Relaxed surfaces of SrMg6Zn3 (C2/m)

Miller indices refer to the conventional cell with roughly a = 11.3 Å, b = 9.8 Å, c = 26.9 Å, beta = 93.2°. A slab's termination, or an adsorbate's site, needn't be the most stable one. Unless it was free, the lattice is the bulk crystal's, which may come from another functional.

A (110) slab (168 Mg, 28 Sr and 84 Zn atoms), relaxed in r2SCAN+rVV10:
280
Lattice="7.4514 0 0 1.2007 54.2704 0 0 0 30.1481" pbc="T T F"
Sr 7.442 54.201 7.633
Mg 3.002 46.821 8.142
Zn 3.747 54.133 8.096
Mg 2.359 19.809 8.249
Sr 6.626 46.853 8.167
Mg 2.355 51.782 8.198
Sr 5.987 19.886 8.283
Mg 4.461 49.667 8.263
Zn 7.115 50.766 8.27
Zn 2.693 9.894 8.363
Mg 1.443 24.765 8.373
Zn 3.31 36.906 8.427
Mg 3.752 22.742 8.45
Zn 6.415 23.508 8.491
Mg 1.546 12.311 8.738
Mg 1.402 44.222 8.713
Sr 5.099 12.276 8.795
Mg 0.769 17.204 8.758
Mg 2.158 39.33 8.758
Sr 5.713 39.295 8.817
Zn 1.647 2.09 8.852
Mg 3.586 42.183 8.931
Zn 6.213 43.264 8.911
Mg 2.968 15.167 8.967
Zn 5.594 16.237 8.961
Mg 7.448 9.629 9.174
Zn 2.43 29.184 9.163
Sr 4.198 4.542 9.31
Mg 0.639 4.615 9.301
Mg 8.058 36.657 9.251
Mg 2.047 7.443 9.398
Zn 4.683 8.756 9.367
Mg 1.262 31.655 9.445
Sr 4.837 31.646 9.479
Mg 2.653 34.492 9.521
Zn 5.294 35.771 9.459
Mg 1.627 49.176 9.484
Mg 0.995 22.098 9.674
Mg 4.926 25.587 9.708
Mg 5.348 52.481 9.65
Zn 3.922 1.107 9.883
Mg 7.196 28.98 9.997
Mg 6.602 2.114 10.13
Mg 7.575 14.596 10.117
Mg 8.188 41.64 10.099
Mg 4.438 44.989 10.193
Mg 3.828 17.951 10.269
Zn 4.495 28.286 10.279
Mg 2.197 54.028 10.379
Mg 6.621 7.036 10.535
Mg 1.78 26.885 10.487
Mg 6.249 49.48 10.574
Zn 8.074 51.71 10.55
Mg 7.241 34.088 10.686
Zn 3.922 47.919 10.668
Zn 3.305 20.86 10.776
Mg 5.602 22.398 10.781
Zn 7.478 24.588 10.789
Mg 1.517 46.378 10.795
Mg 0.91 19.287 10.91
Mg 3.02 10.499 10.982
Mg 3.635 37.561 11.034
Mg 5.385 42.003 11.249
Zn 7.248 44.165 11.187
Zn 2.434 13.407 11.339
Mg 4.778 14.933 11.276
Zn 6.639 17.087 11.259
Zn 3.049 40.465 11.337
Mg 3.334 51.059 11.257
Mg 7.5 11.783 11.366
Mg 2.821 24.025 11.38
Mg 8.113 38.854 11.397
Zn 7.011 54.032 11.449
Mg 2.105 2.828 11.475
Mg 3.889 7.403 11.728
Zn 5.745 9.595 11.66
Zn 6.457 26.893 11.737
Mg 2.764 29.987 11.737
Zn 6.362 36.672 11.729
Zn 1.518 5.89 11.834
Mg 4.498 34.495 11.844
Mg 1.917 16.399 11.908
Mg 2.521 43.483 11.857
Mg 6.237 46.738 11.946
Mg 6.567 4.35 11.985
Zn 2.144 32.958 11.966
Mg 5.642 19.65 12.072
Mg 7.23 31.315 12.065
Zn 4.808 2.066 12.304
Mg 0.998 8.85 12.368
Mg 4.253 54.015 12.418
Mg 1.616 35.945 12.456
Mg 4.817 12.2 12.638
Zn 5.49 29.174 12.551
Mg 3.696 26.884 12.666
Mg 5.427 39.291 12.658
Mg 6.274 51.631 12.684
Mg 5.696 24.51 12.918
Zn 1.552 52.737 12.865
Mg 3.403 46.333 13.023
Mg 0.114 1.372 13.094
Mg 3.857 4.676 13.117
Mg 2.814 19.235 13.126
Zn 0.991 25.616 13.056
Sr 1.132 49.1 13.116
Mg 4.772 49.099 13.218
Sr 0.577 22.012 13.255
Mg 0.768 28.483 13.274
Mg 4.546 31.797 13.303
Mg 4.178 21.983 13.38
Mg 5.499 44.178 13.429
Mg 4.899 17.068 13.495
Zn 7.599 18.174 13.548
Zn 8.19 45.29 13.452
Mg 1.937 11.75 13.636
Mg 2.544 38.857 13.67
Sr 7.166 14.524 13.781
Sr 7.77 41.64 13.756
Mg 3.349 14.508 13.929
Mg 3.952 41.622 13.907
Mg 4.029 9.564 13.97
Zn 6.743 10.642 14.005
Mg 4.646 36.68 14.044
Zn 7.349 37.761 14.056
Zn 3.797 51.663 14.057
Mg 1.028 4.278 14.17
Sr 6.25 7.007 14.306
Zn 3.237 24.536 14.265
Mg 1.66 31.4 14.329
Mg 2.46 7.017 14.416
Sr 6.885 34.123 14.407
Mg 3.031 2.094 14.483
Mg 3.083 34.141 14.526
Zn 5.799 3.222 14.581
Mg 3.69 29.228 14.708
Zn 2.347 17.029 14.828
Zn 6.459 30.326 14.784
Zn 2.94 44.166 14.758
Zn 2.778 53.983 14.978
Sr 6.5 53.985 14.951
Zn 2.229 26.857 15.17
Sr 5.959 26.855 15.197
Zn 1.46 9.541 15.321
Zn 2.067 36.674 15.39
Zn 6 50.514 15.364
Mg 1.317 51.612 15.44
Zn 5.459 23.348 15.567
Mg 1.924 46.699 15.622
Mg 1.346 19.553 15.732
Mg 0.775 24.476 15.665
Sr 5.574 46.717 15.741
Sr 5.007 19.563 15.842
Mg 3.347 49.44 15.819
Zn 0.569 2.034 15.884
Mg 2.779 22.292 15.978
Zn 4.515 15.927 16.143
Zn 1.21 29.177 16.091
Zn 5.11 43.079 16.092
Mg 7.813 44.16 16.105
Mg 0.457 12.062 16.219
Mg 7.229 17.006 16.178
Mg 1.055 39.218 16.241
Sr 4.092 12.046 16.367
Sr 4.688 39.2 16.392
Mg 1.869 14.82 16.513
Mg 2.463 41.984 16.478
Zn 3.659 8.396 16.601
Mg 6.359 9.502 16.653
Zn 4.269 35.55 16.696
Mg 6.96 36.662 16.719
Mg 7.08 4.586 16.768
Mg 7.913 49.043 16.845
Sr 3.229 4.557 16.893
Mg 7.687 31.741 16.93
Mg 4.239 52.357 16.874
Mg 0.993 7.335 17.022
Mg 7.401 21.894 17.032
Sr 3.875 31.74 17.032
Zn 2.816 0.954 17.092
Mg 3.692 25.198 17.054
Mg 1.604 34.507 17.125
Mg 5.562 2.06 17.231
Zn 3.455 28.103 17.283
Mg 6.441 14.37 17.51
Mg 6.184 29.209 17.465
Mg 7.032 41.549 17.49
Mg 1.311 53.956 17.483
Zn 6.969 51.666 17.597
Mg 0.754 26.825 17.73
Mg 3.391 44.895 17.692
Mg 2.809 17.72 17.78
Zn 6.45 24.503 17.844
Mg 5.616 6.92 18.077
Mg 5.229 49.525 18.083
Mg 1.89 10.171 18.24
Mg 4.691 22.22 18.163
Mg 6.222 34.102 18.202
Zn 2.863 47.882 18.182
Zn 2.288 20.68 18.314
Mg 2.486 37.357 18.291
Mg 7.96 46.345 18.304
Mg 7.369 19.166 18.42
Zn 6.097 44.168 18.419
Mg 2.244 50.854 18.411
Zn 6.002 53.947 18.411
Zn 5.513 16.975 18.488
Mg 1.702 23.742 18.674
Zn 5.447 26.808 18.699
Mg 0.986 2.544 18.768
Zn 1.372 13.163 18.809
Mg 3.758 14.787 18.782
Zn 1.958 40.375 18.811
Mg 4.345 41.986 18.751
Zn 4.619 9.483 18.89
Mg 6.48 11.636 18.872
Mg 1.674 29.781 18.891
Mg 7.074 38.837 18.9
Zn 5.21 36.675 18.961
Mg 1.373 43.279 19.114
Mg 2.897 7.282 19.238
Mg 0.787 16.07 19.166
Zn 3.78 1.982 19.36
Mg 5.656 4.171 19.367
Zn 0.501 5.71 19.372
Mg 3.49 34.462 19.353
Zn 1.085 32.921 19.48
Mg 5.217 46.752 19.462
Mg 4.637 19.534 19.613
Zn 4.384 29.13 19.598
Mg 6.209 31.36 19.574
Mg 3.227 53.955 19.661
Mg 2.81 26.812 19.769
Mg 7.43 8.619 19.879
Zn 7.963 52.554 19.869
Mg 3.683 11.973 20.031
Mg 4.655 24.456 20.018
Mg 8.021 35.851 19.955
Mg 4.27 39.2 20.049
Mg 5.263 51.86 20.152
Zn 7.336 25.462 20.265
Mg 6.332 0.983 20.44
Mg 2.811 4.472 20.474
Mg 7.11 28.359 20.498
Mg 2.354 46.348 20.627
Mg 1.759 19.126 20.75
Mg 3.381 31.664 20.664
Zn 7.165 45.069 20.689
Mg 3.745 49.185 20.703
Sr 7.622 49.194 20.669
Zn 6.575 17.813 20.781
Mg 3.167 21.955 20.847
Sr 7.06 22.027 20.838
Mg 4.4 44.183 20.897
Mg 3.81 16.941 20.974
Zn 2.577 51.656 20.985
Zn 5.664 10.333 21.187
Mg 0.838 11.402 21.182
Zn 6.245 37.576 21.237
Mg 1.421 38.657 21.217
Zn 2.159 24.48 21.296
Sr 6.745 41.545 21.331
Mg 3.038 9.365 21.39
Mg 2.261 14.258 21.41
Sr 6.159 14.294 21.353
Mg 3.605 36.618 21.435
Mg 2.849 41.51 21.39
Zn 4.843 3.062 21.657
Mg 7.506 3.827 21.698
Zn 1.697 43.934 21.721
Mg 2.363 1.805 21.775
Zn 1.114 16.676 21.785
Sr 5.271 6.684 21.865
Mg 1.448 6.76 21.899
Zn 5.343 30.074 21.878
Mg 7.997 31.173 21.885
Mg 2.653 29.058 21.951
Mg 2.005 34.019 22.006
Sr 5.833 33.987 21.981
Zn 1.26 26.707 22.052
Sr 5.016 26.639 22.515

A (001) slab (42 Mg, 7 Sr and 21 Zn atoms), relaxed in r2SCAN+rVV10 with the first 45 atoms held:
70
Lattice="7.4514 0 0 -1.0613 7.3754 0 0 0 41.3754" pbc="T T F"
Mg 3.375 1.616 12.441
Mg 5.272 3.804 12.441
Mg 0.557 2.693 12.835
Sr 0.155 6.322 12.835
Mg 3.804 6.441 12.835
Zn 2.895 3.948 14.022
Mg 1.986 1.455 15.208
Sr 5.635 1.574 15.208
Mg 5.233 5.203 15.208
Mg 0.518 4.091 15.602
Mg 2.414 6.28 15.602
Zn -0.28 6.699 16.647
Mg 3.444 3.472 17.061
Zn 2.985 0.645 17.768
Mg 0.413 1.972 17.772
Zn 6.177 4.329 17.768
Mg 4.497 6.685 17.772
Mg 1.459 5.192 18.477
Zn 5.188 1.961 18.89
Mg 2.495 2.379 19.946
Mg 4.391 4.567 19.946
Mg -0.324 3.461 20.328
Sr -0.735 7.092 20.343
Mg 2.918 7.203 20.328
Zn 1.999 4.724 21.498
Mg 1.121 2.229 22.716
Sr 4.778 2.316 22.722
Mg 4.343 5.948 22.716
Mg -0.367 4.872 23.09
Mg 1.516 7.045 23.09
Zn 7.332 0.104 24.165
Mg 2.581 4.22 24.621
Zn 2.088 1.402 25.304
Mg -0.395 2.837 25.258
Zn 5.299 5.109 25.304
Mg 3.526 7.362 25.258
Mg 0.593 5.942 25.994
Zn 4.353 2.684 26.318
Zn 3.125 0.52 27.587
Sr 6.851 0.52 27.587
Mg 1.642 3.108 27.587
Zn 6.32 4.208 27.587
Mg 3.548 5.308 27.587
Zn 0.836 5.732 28.855
Mg 4.596 2.474 29.179
Sr 6.527 0.8 7.616
Mg 2.775 0.657 7.719
Mg 6.135 4.535 7.719
Mg 1.412 3.312 8.108
Mg 3.313 5.506 8.108
Zn 0.63 5.91 9.232
Mg 4.35 2.687 9.553
Mg 1.266 1.22 10.266
Zn -0.394 3.569 10.287
Mg 5.363 5.949 10.266
Zn 2.801 7.257 10.287
Mg 2.378 4.395 10.965
Zn 6.07 1.196 11.398
Mg 1.697 0.996 29.946
Zn -0.11 3.253 29.868
Mg 5.646 5.554 29.946
Zn 3.155 7.021 29.868
Mg 2.562 4.236 30.426
Zn 6.418 0.895 30.972
Mg 3.718 1.357 32.13
Mg 5.577 3.502 32.13
Mg 0.851 2.342 32.497
Mg 4.193 6.199 32.497
Sr 0.491 6.031 32.562
Zn 3.016 3.843 33.094

A (114) slab (126 Mg, 21 Sr and 63 Zn atoms), relaxed in r2SCAN+rVV10 with the first 70 atoms held:
210
Lattice="7.4514 0 0 -2.6057 40.4643 0 0 0 29.19" pbc="T T F"
Mg 4.018 34.778 12.645
Mg 1.118 5.386 12.732
Mg 0.46 31.478 12.706
Mg 3.061 16.455 12.844
Mg 5.098 2.006 12.861
Mg -0.413 13.073 12.971
Mg 1.456 24.205 13
Mg 4.965 27.6 13.071
Mg -0.571 38.736 13.307
Mg 3.976 9.342 13.417
Mg 5.936 20.402 13.516
Zn 5.411 30.396 13.621
Zn 3.204 32.123 13.595
Mg 1.276 34.231 13.644
Zn 0.32 2.751 13.705
Zn 0.225 28.765 13.728
Zn -1.067 35.956 13.727
Mg 4.06 37.677 13.748
Zn 2.524 1.018 13.759
Mg 5.833 4.825 13.77
Zn 3.495 6.552 13.809
Mg 1.157 8.279 13.848
Zn 2.263 13.814 13.808
Zn 2.192 26.784 13.809
Zn 2.122 39.754 13.809
Zn 6.67 10.353 13.912
Zn 4.467 12.086 13.858
Mg 0.324 15.892 13.869
Zn 5.452 17.612 13.89
Zn 4.159 24.803 13.889
Mg 3.108 19.338 13.974
Zn 1.181 21.445 14.022
Zn -1.026 23.172 13.996
Mg -1.551 33.166 14.102
Mg 3.015 3.762 14.2
Mg 4.956 14.832 14.311
Mg -0.58 25.968 14.546
Mg 7.404 0.031 14.646
Mg 2.929 29.363 14.617
Mg 1.893 11.098 14.756
Mg 1.324 37.113 14.773
Mg 5.872 7.718 14.885
Mg 3.925 22.091 14.911
Mg 0.367 18.79 14.972
Mg -1.547 28.764 16.017
Zn 1.172 27.646 16.107
Sr 0.65 31.45 16.15
Mg 4.445 31.517 16.096
Mg 1.525 2.134 16.202
Mg 3.916 26.565 16.153
Sr 3.65 34.973 16.172
Zn 3.11 38.749 16.23
Mg 0.377 39.859 16.18
Sr 5.174 2.045 16.281
Sr 0.755 5.586 16.281
Zn 0.213 9.347 16.333
Mg 4.931 10.462 16.28
Mg 3.472 13.196 16.305
Sr 1.662 24.048 16.281
Zn 5.387 24.048 16.281
Mg -0.149 34.9 16.257
Mg -1.608 37.634 16.282
Mg 4.405 5.498 16.361
Mg 2.946 8.237 16.383
Sr -0.327 13.123 16.391
Sr 2.673 16.647 16.413
Mg -0.593 21.531 16.41
Mg 6.33 16.579 16.467
Mg 4.871 19.333 16.545
Zn 2.152 20.45 16.456
Mg -2.545 40.413 7.799
Mg 2.007 11.059 7.911
Mg 1.714 36.631 7.904
Mg 6.281 7.308 8.017
Mg 3.932 22.106 8.023
Mg 0.771 18.379 8.113
Mg 2.779 29.434 8.159
Mg 3.163 3.826 8.262
Mg -1.508 33.054 8.286
Mg 5.109 14.908 8.368
Mg -0.391 25.958 8.43
Mg 2.063 39.743 8.485
Mg 6.62 10.394 8.589
Mg 0.272 2.833 8.687
Mg 1.094 21.457 8.686
Mg 2.213 13.93 8.787
Zn 2.387 1.037 8.928
Mg 4.129 24.979 8.855
Zn -0.755 35.71 8.899
Zn 4.104 37.818 8.914
Zn 3.81 6.434 9.039
Zn 1.218 8.497 9.039
Zn 4.338 12.145 9.038
Zn 3.301 32.092 9.034
Zn 1.254 34.05 8.983
Mg -0.592 38.527 8.953
Zn 5.764 4.796 9.143
Mg 3.967 9.207 9.079
Zn 5.75 17.51 9.149
Zn 3.151 19.572 9.147
Zn -1.179 23.203 9.144
Zn 5.336 30.379 9.1
Zn 0.252 15.877 9.244
Mg 5.899 20.27 9.192
Zn 0.197 28.633 9.226
Zn 2.162 26.934 9.284
Mg 3.955 34.909 9.382
Mg 1.086 5.64 9.477
Mg 0.535 31.375 9.517
Mg 3.028 16.721 9.583
Mg 4.965 2.089 9.691
Mg 5 27.654 9.742
Mg -0.539 13.184 9.804
Mg 1.404 24.247 9.873
Zn 2.262 33.094 11.216
Mg -0.51 34.21 11.232
Sr 1.696 36.922 11.197
Mg -1.919 36.95 11.152
Sr 4.657 40.4 11.178
Mg 2.016 2.617 11.335
Zn 6.79 3.727 11.287
Mg 2.623 7.61 11.274
Sr 6.232 7.557 11.322
Sr 1.757 11.039 11.295
Mg 4.987 32.033 11.325
Mg 0.876 40.362 11.264
Mg 4.009 4.832 11.353
Mg 5.426 10.988 11.371
Mg 3.962 13.705 11.438
Zn 1.279 14.811 11.393
Sr 0.731 18.639 11.425
Mg 4.555 18.684 11.381
Sr 3.677 22.108 11.426
Zn -1.009 29.493 11.38
Sr 2.743 29.513 11.373
Mg 5.959 15.914 11.458
Mg -0.098 22.069 11.481
Zn 3.214 25.922 11.49
Mg -1.592 24.803 11.559
Mg 0.434 26.973 11.554
Mg 2.973 29.246 17.609
Mg -0.577 26.043 17.658
Mg -2.53 40.32 17.692
Mg 2.004 10.947 17.804
Mg 1.461 37.017 17.834
Mg 6.002 7.638 17.939
Mg 0.4 18.767 18.01
Mg 3.954 22.137 17.967
Mg -1.59 33.224 18.236
Mg 2.947 3.837 18.347
Mg 4.847 14.939 18.479
Zn 4.392 24.944 18.526
Zn 1.162 21.393 18.631
Zn -0.752 23.355 18.575
Zn 5.378 30.442 18.579
Zn 1.141 34.282 18.637
Zn -1.126 36.014 18.638
Zn 2.474 1.047 18.672
Zn 3.416 6.627 18.738
Zn 2.171 26.632 18.673
Mg 0.234 28.753 18.674
Mg 2.989 32.121 18.664
Mg 0.076 2.727 18.776
Zn 5.679 4.902 18.754
Zn 4.371 12.156 18.814
Zn 5.329 17.746 18.827
Zn 3.098 19.353 18.759
Zn 4.126 37.735 18.801
Mg 2.179 39.821 18.791
Zn 1.21 8.359 18.901
Mg 6.701 10.466 18.896
Mg 1.944 13.848 18.907
Zn 0.091 16.062 18.921
Mg 4.869 27.672 19.078
Mg -0.625 38.721 19.161
Mg 3.91 9.338 19.26
Mg 5.84 20.546 19.458
Mg 2.033 23.897 19.672
Mg 3.877 35.005 19.669
Mg 0.967 5.623 19.779
Mg 2.822 16.743 19.941
Mg 0.22 31.613 19.897
Mg 4.754 2.228 20.016
Mg -0.826 13.356 20.189
Mg 5.031 23.258 20.815
Mg 2.892 21.169 20.897
Zn 0.167 22.235 20.851
Zn 2.098 33.355 20.961
Mg -0.549 34.394 20.951
Zn 6.63 3.987 21.068
Mg 3.984 5.015 21.061
Zn 4.35 18.773 21.074
Mg 4.747 32.237 21.091
Mg 1.837 2.85 21.195
Zn 0.989 15.164 21.208
Mg 5.714 16.225 21.195
Sr -0.227 25.938 21.174
Mg 3.578 25.993 21.166
Mg 3.163 0.02 21.346
Mg 3.694 13.947 21.325
Mg -1.366 29.409 21.26
Sr 2.548 29.446 21.252
Sr 1.701 37.011 21.33
Mg -1.966 37.074 21.271
Sr 7.094 0.056 21.357
Sr 6.236 7.631 21.434
Mg 2.571 7.697 21.371
Sr 1.542 11.129 21.447
Mg 5.054 11.106 21.463
Sr 0.499 18.788 21.522

A (110) slab (84 Mg, 14 Sr and 42 Zn atoms), relaxed in r2SCAN+rVV10 with the first 65 atoms held:
140
Lattice="7.4514 0 0 0.6004 27.1352 0 0 0 30.7609" pbc="T T F"
Zn 6.603 17.109 12.003
Mg 4.811 14.938 12.2
Mg 2.748 23.958 12.244
Zn 2.434 13.356 12.313
Zn 6.46 26.923 12.313
Mg 2.12 2.753 12.382
Mg 7.508 11.773 12.426
Zn 5.716 9.602 12.622
Mg 3.93 7.421 12.818
Mg 1.885 16.385 12.847
Zn 1.538 5.866 12.945
Mg 5.653 19.652 12.92
Mg 6.624 4.271 13.063
Zn 4.839 2.053 13.258
Mg 3.687 26.902 13.412
Mg 0.998 8.877 13.471
Mg 4.772 12.145 13.545
Mg 5.723 24.568 13.639
Zn 0.975 25.625 13.812
Mg 2.833 19.249 13.995
Mg 0.132 1.347 14.077
Mg 3.882 4.624 14.146
Sr 0.55 22.023 14.111
Mg 4.207 22.016 14.197
Mg 4.915 17.068 14.36
Zn 7.592 18.185 14.393
Mg 1.953 11.731 14.614
Sr 7.145 14.497 14.709
Mg 3.343 14.494 14.828
Mg 4.036 9.553 14.978
Zn 6.71 10.678 15.013
Zn 3.241 24.587 15.074
Mg 1.055 4.229 15.235
Sr 6.256 6.975 15.335
Mg 2.457 6.987 15.447
Mg 3.065 2.056 15.511
Zn 5.809 3.146 15.649
Zn 2.344 17.038 15.687
Zn 2.203 26.852 16
Sr 5.929 26.852 16
Zn 1.462 9.531 16.313
Zn 5.448 23.424 16.35
Mg 0.741 24.514 16.489
Mg 1.349 19.582 16.553
Sr 5.002 19.595 16.664
Mg 2.752 22.34 16.764
Zn 0.565 1.983 16.925
Zn 4.548 15.892 16.987
Mg 7.221 17.017 17.022
Mg 0.463 12.075 17.172
Sr 4.113 12.073 17.29
Mg 1.853 14.839 17.385
Zn 3.666 8.384 17.607
Mg 6.342 9.502 17.639
Mg 7.051 4.554 17.802
Sr 3.256 4.547 17.888
Mg 7.376 21.946 17.854
Mg 3.675 25.223 17.922
Mg 0.973 7.321 18.005
Zn 2.831 0.944 18.188
Mg 5.535 2.001 18.36
Mg 6.486 14.425 18.455
Mg 2.808 17.693 18.528
Mg 0.72 26.803 18.587
Zn 6.419 24.517 18.742
Zn 4.412 24.896 8.194
Sr 6.839 27.107 8.566
Zn 3.278 27 8.944
Mg 2.355 19.677 9.101
Sr 6.013 19.7 9.13
Zn 6.431 23.687 9.125
Mg 1.756 24.612 9.071
Mg 3.791 22.432 9.18
Zn 2.72 9.81 9.338
Mg 0.8 17.098 9.641
Zn 1.706 2.054 9.745
Mg 1.549 12.225 9.726
Sr 5.115 12.192 9.788
Zn 5.584 16.121 9.809
Mg 2.975 15.067 9.898
Mg 7.472 9.575 10.229
Mg 0.695 4.611 10.325
Sr 4.259 4.573 10.347
Zn 4.692 8.659 10.379
Mg 0.944 22.064 10.433
Mg 2.073 7.408 10.491
Zn 3.957 1.154 10.843
Mg 4.801 25.427 10.794
Mg 6.667 2.126 11.089
Mg 7.588 14.537 11.052
Mg 3.821 17.877 11.165
Mg 1.686 26.877 11.274
Zn 7.492 24.588 11.444
Mg 5.623 22.405 11.516
Mg 6.659 6.999 11.633
Zn 3.299 20.836 11.616
Mg 0.922 19.269 11.765
Mg 2.982 10.427 11.953
Mg 4.649 22.353 19
Mg 5.614 6.925 19.084
Zn 2.289 20.724 19.111
Mg 1.896 10.196 19.195
Mg 7.392 19.175 19.22
Zn 5.517 17.004 19.334
Mg 1.717 23.788 19.61
Zn 5.35 26.79 19.551
Zn 1.38 13.211 19.733
Mg 3.762 14.821 19.658
Mg 0.984 2.54 19.814
Mg 6.48 11.68 19.818
Zn 4.62 9.504 19.876
Mg 0.817 16.146 20.05
Mg 2.884 7.304 20.224
Mg 4.625 19.543 20.337
Mg 5.643 4.187 20.409
Zn 0.483 5.737 20.384
Zn 3.752 1.969 20.466
Mg 2.593 26.722 20.792
Mg 7.428 8.669 20.853
Mg 3.683 12.029 20.969
Zn 7.38 25.451 20.955
Mg 4.709 24.59 21.105
Mg 6.354 1.01 21.546
Mg 2.794 4.506 21.501
Zn 6.581 17.916 21.614
Mg 1.773 19.177 21.555
Sr 6.986 21.939 21.63
Mg 3.194 21.954 21.619
Mg 3.815 17.012 21.814
Zn 5.663 10.403 22.145
Mg 0.839 11.481 22.13
Sr 6.165 14.386 22.243
Mg 3.023 9.426 22.342
Mg 2.267 14.346 22.31
Zn 4.814 3.094 22.697
Mg 7.476 3.9 22.741
Zn 1.105 16.772 22.662
Mg 2.292 1.858 22.813
Mg 1.435 6.823 22.893
Sr 5.257 6.754 22.854

A (001) slab (42 Mg, 7 Sr and 21 Zn atoms), relaxed in r2SCAN+rVV10 with the first 45 atoms held:
70
Lattice="7.4514 0 0 -1.0613 7.3754 0 0 0 41.3433" pbc="T T F"
Mg 1.459 5.192 12.155
Zn 5.188 1.961 12.569
Mg 2.495 2.379 13.624
Mg 4.391 4.567 13.624
Mg -0.324 3.461 14.007
Sr -0.735 7.092 14.022
Mg 2.918 7.203 14.007
Zn 1.999 4.724 15.176
Mg 1.121 2.229 16.395
Sr 4.778 2.316 16.4
Mg 4.343 5.948 16.395
Mg -0.367 4.872 16.769
Mg 1.516 7.045 16.769
Zn 7.332 0.104 17.844
Mg 2.581 4.22 18.299
Mg -0.395 2.837 18.936
Mg 3.526 7.362 18.936
Zn 2.088 1.402 18.982
Zn 5.299 5.109 18.982
Mg 0.593 5.942 19.673
Zn 4.353 2.684 19.996
Zn 3.125 0.52 21.265
Sr 6.851 0.52 21.265
Mg 1.642 3.108 21.265
Zn 6.32 4.208 21.265
Mg 3.548 5.308 21.265
Zn 0.836 5.732 22.534
Mg 4.596 2.474 22.857
Zn -0.11 3.306 23.548
Zn 3.102 7.014 23.548
Mg 1.663 1.054 23.594
Mg 5.584 5.579 23.594
Mg 2.609 4.196 24.231
Zn 6.37 0.937 24.686
Mg 3.674 1.371 25.762
Mg 5.556 3.544 25.762
Mg 0.846 2.468 26.135
Sr 0.411 6.1 26.13
Mg 4.068 6.186 26.135
Zn 3.19 3.692 27.354
Mg 2.271 1.212 28.523
Sr 5.924 1.323 28.509
Mg 5.514 4.955 28.523
Mg 0.799 3.849 28.906
Mg 2.694 6.037 28.906
Zn 3.063 3.802 8.208
Sr 5.576 1.625 8.742
Mg 1.873 1.444 8.842
Mg 5.228 5.316 8.842
Mg 0.514 4.117 9.248
Mg 2.388 6.28 9.248
Zn -0.302 6.717 10.379
Mg 3.502 3.422 10.857
Zn 2.939 0.636 11.444
Mg 0.358 1.997 11.422
Zn 6.18 4.375 11.444
Mg 4.464 6.737 11.422
Zn -0.001 6.457 29.95
Mg 3.698 3.252 30.389
Zn 3.267 0.388 31.072
Mg 0.708 1.705 31.083
Zn 6.472 4.086 31.072
Mg 4.803 6.432 31.083
Mg 1.723 4.963 31.797
Zn 5.445 1.738 32.125
Mg 2.76 2.144 33.243
Mg 4.661 4.338 33.243
Mg -0.054 3.116 33.632
Mg 3.298 6.986 33.632
Sr -0.457 6.852 33.725
